Relaxed structures: CdTe/Zn0.3125Cd0.5625Mg0.125Te on CdTe(001)

Each layer is strained to the substrate's lattice, and an alloy is one quasirandom cell.

Bulk Zn0.3125Cd0.5625Mg0.125Te, strained in its (001) plane (9 Cd, 2 Mg, 16 Te and 5 Zn atoms), relaxed in r2SCAN+rVV10:
32
Lattice="9.232 0 0 0 9.232 0 0 0 12.3607" pbc="T T T"
Cd 4.622 0.044 0.766
Zn 9.227 0.041 0.77
Zn 0.003 4.578 0.765
Zn 4.622 4.577 0.764
Te 2.311 4.614 2.139
Te 6.928 4.509 2.188
Te 2.202 9.23 2.23
Te 7.029 0.108 2.278
Zn 6.953 2.334 3.748
Cd 2.29 2.334 3.794
Cd 2.286 6.894 3.796
Cd 6.949 6.9 3.767
Te 4.732 2.308 5.244
Te 9.12 2.349 5.301
Te 0.001 6.9 5.444
Te 4.616 6.926 5.386
Cd 0.003 0.057 6.962
Cd 4.611 0.05 6.956
Cd 4.615 4.567 6.955
Mg 9.23 4.576 6.962
Te 6.957 4.567 8.536
Te 6.92 0.02 8.585
Te 2.309 0.121 8.623
Te 2.277 4.501 8.57
Zn 2.279 2.335 10.128
Mg 6.938 2.311 10.149
Cd 2.28 6.907 10.113
Cd 6.95 6.89 10.122
Te 4.526 2.415 11.573
Te 0.082 2.308 11.662
Te 4.622 6.82 11.704
Te 9.222 6.926 11.793

A superlattice of the two layers (37 Cd, 2 Mg, 48 Te and 9 Zn atoms), relaxed in r2SCAN:
96
Lattice="9.232 0 0 0 9.232 0 0 0 38.1251" pbc="T T T"
Cd 4.645 0.026 0.782
Cd 9.208 0.027 0.802
Cd 4.645 4.591 0.79
Cd 9.207 4.592 0.843
Te 2.316 0.021 2.402
Te 2.324 4.598 2.419
Te 6.92 0.005 2.464
Te 6.911 4.612 2.482
Cd 2.313 6.929 4.041
Cd 2.312 2.305 4.079
Cd 6.919 2.303 4.108
Cd 6.92 6.929 4.096
Te 0.008 2.307 5.724
Te 4.607 2.306 5.732
Te 0.016 6.924 5.706
Te 4.601 6.925 5.714
Cd 0.004 4.62 7.357
Cd 4.611 4.62 7.361
Cd 0.004 9.226 7.356
Cd 4.611 9.226 7.36
Te 2.307 4.616 9.004
Te 6.924 4.616 8.996
Te 2.307 9.23 8.999
Te 6.923 9.23 8.991
Cd 2.31 2.304 10.639
Cd 6.919 2.304 10.636
Cd 2.31 6.926 10.638
Cd 6.919 6.926 10.635
Te -0.001 2.293 12.272
Te 4.613 2.301 12.287
Te 4.614 6.927 12.282
Te 9.231 6.936 12.266
Cd 0.003 4.617 13.881
Cd 4.607 4.617 13.92
Cd 0.003 9.227 13.931
Cd 4.608 9.227 13.937
Te 2.285 4.629 15.545
Te 6.94 4.62 15.522
Te 2.303 9.215 15.592
Te 6.924 9.224 15.57
Cd 2.273 2.325 17.185
Cd 6.951 2.325 17.17
Cd 2.271 6.901 17.243
Cd 6.95 6.901 17.193
Te 4.619 2.415 18.769
Te 4.635 6.809 18.816
Te 9.221 2.304 18.865
Te 9.2 6.924 18.913
Cd 4.64 0.013 20.281
Zn 9.2 0.021 20.3
Zn 4.642 4.591 20.288
Zn 9.204 4.593 20.286
Te 2.306 4.616 21.636
Te 6.924 4.527 21.745
Te 2.2 9.225 21.73
Te 7.023 0.091 21.835
Cd 2.287 2.333 23.306
Zn 6.951 2.333 23.29
Cd 2.282 6.892 23.32
Cd 6.947 6.9 23.345
Te 4.722 2.309 24.781
Te 9.127 2.357 24.84
Te 4.599 6.926 24.938
Te 0.015 6.902 24.998
Cd 0.005 0.067 26.514
Cd 4.608 0.057 26.508
Mg 0.001 4.579 26.51
Cd 4.609 4.564 26.506
Te 6.92 0.032 28.142
Te 2.272 4.501 28.126
Te 6.96 4.575 28.084
Te 2.309 0.123 28.182
Zn 2.282 2.337 29.689
Mg 6.944 2.327 29.702
Cd 2.283 6.907 29.677
Cd 6.954 6.897 29.685
Te 4.533 2.416 31.129
Te 0.083 2.311 31.22
Te 4.625 6.822 31.274
Te 9.227 6.929 31.364
Zn 0.008 0.049 32.705
Cd 4.624 0.051 32.699
Zn 0.017 4.576 32.695
Zn 4.624 4.573 32.691
Te 6.935 4.494 34.116
Te 2.318 4.602 34.084
Te 2.209 0.008 34.177
Te 7.036 0.121 34.21
Zn 6.955 2.336 35.71
Cd 2.291 6.89 35.735
Cd 6.948 6.895 35.669
Cd 2.298 2.336 35.772
Te 4.745 2.312 37.225
Te 9.119 2.331 37.275
Te 4.637 6.922 37.307
Te 9.216 6.907 37.356
